Relaxed surfaces of RuP4 (P-1)

Miller indices refer to the conventional cell with roughly a = 4.7 Å, b = 7.2 Å, c = 7.5 Å, alpha = 111.1°, beta = 90.4°, gamma = 100.5°. A slab's termination, or an adsorbate's site, needn't be the most stable one. Unless it was free, the lattice is the bulk crystal's, which may come from another functional.

A (11-2) slab (48 P and 12 Ru atoms), relaxed in r2SCAN:
60
Lattice="8.8857 0 0 -1.0994 9.2181 0 0 0 24.308" pbc="T T F"
P 0.691 5.29 7.239
P 4.046 1.321 7.278
P 7.104 0.388 7.414
P 3.91 4.817 7.449
P 0.312 8.554 7.392
P 7.063 3.685 7.735
Ru 5.993 5.686 7.979
P 2.774 2.952 8.107
Ru 0.361 3.171 8.105
P -0.724 6.706 8.094
Ru 2.577 8.382 8.212
P 2.382 6.07 8.322
P 4.96 7.905 8.336
P 5.874 1.956 8.37
P 0.103 0.759 8.512
P 5.893 4.917 10.079
P 0.092 3.696 10.236
P -0.103 7.057 10.227
P 3.272 2.79 10.266
P 2.537 8.83 10.334
P 5.655 8.261 10.445
Ru 5.573 2.625 10.636
Ru 2.227 6.598 10.615
Ru 7.776 9.138 10.766
P 2.12 0.946 11.042
P 4.552 6.393 11.083
P 7.883 2.039 11.174
P 7.753 5.407 11.221
P 1.943 4.247 11.322
P 5.345 0.433 11.362
P 5.338 2.882 12.946
P 7.639 8.286 12.986
P 2.8 1.276 13.134
P 1.83 7.127 13.087
P 5.031 6.14 13.225
P 8.563 2.369 13.266
Ru 1.807 3.395 13.542
Ru 5.109 0.69 13.672
Ru 7.355 5.935 13.693
P 3.928 4.273 13.863
P 7.41 0.525 14.042
P 7.046 3.703 13.974
P 0.801 5.477 14.081
P 0.605 8.838 14.072
P 3.69 7.616 14.229
P 1.693 2.556 15.796
P 4.808 1.359 15.938
P 4.623 4.628 15.972
P 7.201 6.464 15.986
Ru 7.006 4.151 16.096
Ru 1.436 0.144 16.203
P 7.908 0.363 16.201
P 1.421 5.827 16.214
Ru 3.59 6.847 16.329
P 2.52 8.848 16.573
P 3.578 2.927 16.894
P 0.385 3.979 16.916
P 5.673 7.716 16.859
P 6.636 1.994 17.03
P 0.006 7.243 17.069

A (111) slab (48 P and 12 Ru atoms), relaxed in r2SCAN:
60
Lattice="8.9341 0 0 -1.0454 9.2243 0 0 0 24.1596" pbc="T T F"
P 6.654 3.65 7.177
P 2.921 7.692 7.179
P 3.671 1.918 7.327
P 0.331 5.915 7.274
P 0.675 0.002 7.702
P 5.897 6.824 7.782
Ru 1.387 2.085 7.924
P 4.96 0.216 8.047
Ru 3.916 5.748 7.986
Ru 6.361 9.039 7.999
P 1.808 4.525 8.139
P 7.908 2.173 8.181
P 4.753 3.527 8.385
P 7.445 5.366 8.397
P 1.076 7.72 8.37
P 1.499 1.332 10.057
P 4.126 6.293 10.106
P 4.437 0.366 10.234
P 7.224 2.746 10.209
P 6.715 8.729 10.188
P 1.185 4.647 10.265
Ru 1.311 8.45 10.629
Ru 4.911 2.695 10.692
Ru 7.792 4.955 10.658
P 2.571 2.99 11.021
P -0.729 7.297 11.034
P 5.451 4.913 11.108
P 4.839 8.188 11.192
P 8.526 1.375 11.264
P 2.201 6.316 11.252
P 7.923 4.142 12.907
P 1.598 9.084 12.895
P 5.285 2.271 12.968
P 1.919 3.162 13.126
P 4.674 5.545 13.051
P 7.553 7.468 13.139
Ru -0.121 2.008 13.53
Ru 2.332 5.503 13.501
Ru 5.213 7.763 13.468
P 6.732 0.868 13.926
P 0.005 5.811 13.895
P 3.409 1.73 13.971
P 2.9 7.713 13.95
P 5.998 4.165 14.054
P -0.309 9.126 14.103
P 0.114 2.739 15.79
P 2.679 5.092 15.763
P 5.371 6.932 15.774
P -0.618 5.934 16.021
P 2.216 8.285 15.978
P 6.21 1.018 16.113
Ru 3.763 1.419 16.161
Ru 6.208 4.71 16.173
Ru -0.198 8.373 16.235
P 4.227 3.635 16.378
P 1.56 1.232 16.458
P 6.453 8.54 16.833
P 0.859 4.543 16.886
P 7.203 2.766 16.98
P 3.47 6.809 16.982

A (1-21) slab (48 P and 12 Ru atoms), relaxed in r2SCAN:
60
Lattice="8.8857 0 0 2.3966 8.6067 0 0 0 25.8071" pbc="T T F"
P 4.139 3.425 7.397
P 10.261 8.018 7.369
P 2.172 5.999 7.52
P 7.762 6.083 7.796
P 5.708 2.056 7.855
P 3.274 0.126 8.009
Ru 7.967 8.435 8.037
P 9.479 4.914 8.522
Ru 4.227 5.539 8.515
P 2.716 2.161 8.559
Ru 9.285 2.553 8.847
P 0.096 0.229 9.059
P 6.413 5.154 9.187
P 7.046 3.014 9.267
P 4.337 7.679 9.432
P 5.887 0.215 10.256
P 3.209 4.864 10.382
P 3.815 2.704 10.501
P 10.154 7.679 10.637
Ru 9.811 5.31 10.939
P 9.623 2.975 10.99
P 7.499 5.596 11.158
Ru 5.964 2.337 11.353
P 6.915 7.671 11.599
P 2.378 1.741 11.772
Ru 4.609 7.986 11.798
P 4.277 5.651 12.118
P 8.136 1.996 12.257
P 11.189 8.452 12.393
P 6.111 4.468 12.494
P 10.062 5.709 13.314
P 4.984 1.725 13.414
P 8.036 8.181 13.55
P 3.01 4.527 13.689
Ru 2.678 2.191 14.009
P 4.909 8.437 14.035
P 9.258 2.506 14.208
Ru 10.209 7.84 14.454
P 8.674 4.581 14.649
P 6.55 7.202 14.818
Ru 6.361 4.867 14.868
P 6.019 2.498 15.17
P 3.472 7.473 15.306
P 4.078 5.313 15.425
P 7.889 1.356 15.551
P 2.95 2.498 16.375
P 9.127 7.163 16.54
P 9.76 5.023 16.62
P 4.795 1.342 16.748
Ru 6.888 7.624 16.96
P 4.571 8.016 17.248
Ru 3.06 4.638 17.292
P 6.694 5.263 17.285
P 1.616 1.444 17.798
Ru 8.206 1.742 17.771
P 8.411 4.094 18.011
P 10.464 8.121 17.953
P 5.115 4.178 18.287
P 5.912 2.16 18.438
P 3.148 6.752 18.41

A (10-1) slab (36 P and 9 Ru atoms), relaxed in r2SCAN:
45
Lattice="7.1696 0 0 -3.5804 8.1286 0 0 0 25.6198" pbc="T T F"
P 0.998 2.648 7.313
P 4.422 2.81 7.368
P 3.834 6.298 7.784
P 2.723 1.499 7.869
Ru 2.651 4.19 7.957
P 0.771 5.592 8.038
P 2.644 8.096 8.291
Ru -0.862 2.237 8.664
P -0.616 4.618 9.347
P 1.097 7.207 9.46
P -2.018 6.434 9.554
Ru 2.772 0.33 9.917
P 3.087 3.871 10.093
P 4.383 2.088 10.163
P 0.737 1.512 10.361
P 3.892 5.571 11.208
P 0.215 4.921 11.449
P 1.511 3.181 11.611
Ru 1.835 6.737 11.723
P 6.583 0.612 11.922
P -0.111 7.931 12.107
P 5.219 2.431 12.191
Ru -1.728 4.691 12.81
P -1.505 6.951 13.429
P 3.824 1.45 13.513
P 0.711 0.641 13.697
Ru 1.878 2.644 13.896
P 2.203 6.201 14.009
P 3.498 4.46 14.171
P -0.179 3.811 14.411
P 2.977 7.869 15.259
P 0.627 5.51 15.527
P -0.669 7.293 15.457
Ru 4.522 0.923 15.703
P 5.731 2.948 16.066
P 2.616 2.175 16.16
P 4.33 4.763 16.273
Ru -2.593 7.145 16.956
P 1.069 1.286 17.328
P 2.942 3.789 17.582
Ru 1.062 5.191 17.663
P -0.12 3.084 17.836
P 0.991 7.883 17.75
P -0.709 6.572 18.252
P 2.716 6.734 18.306
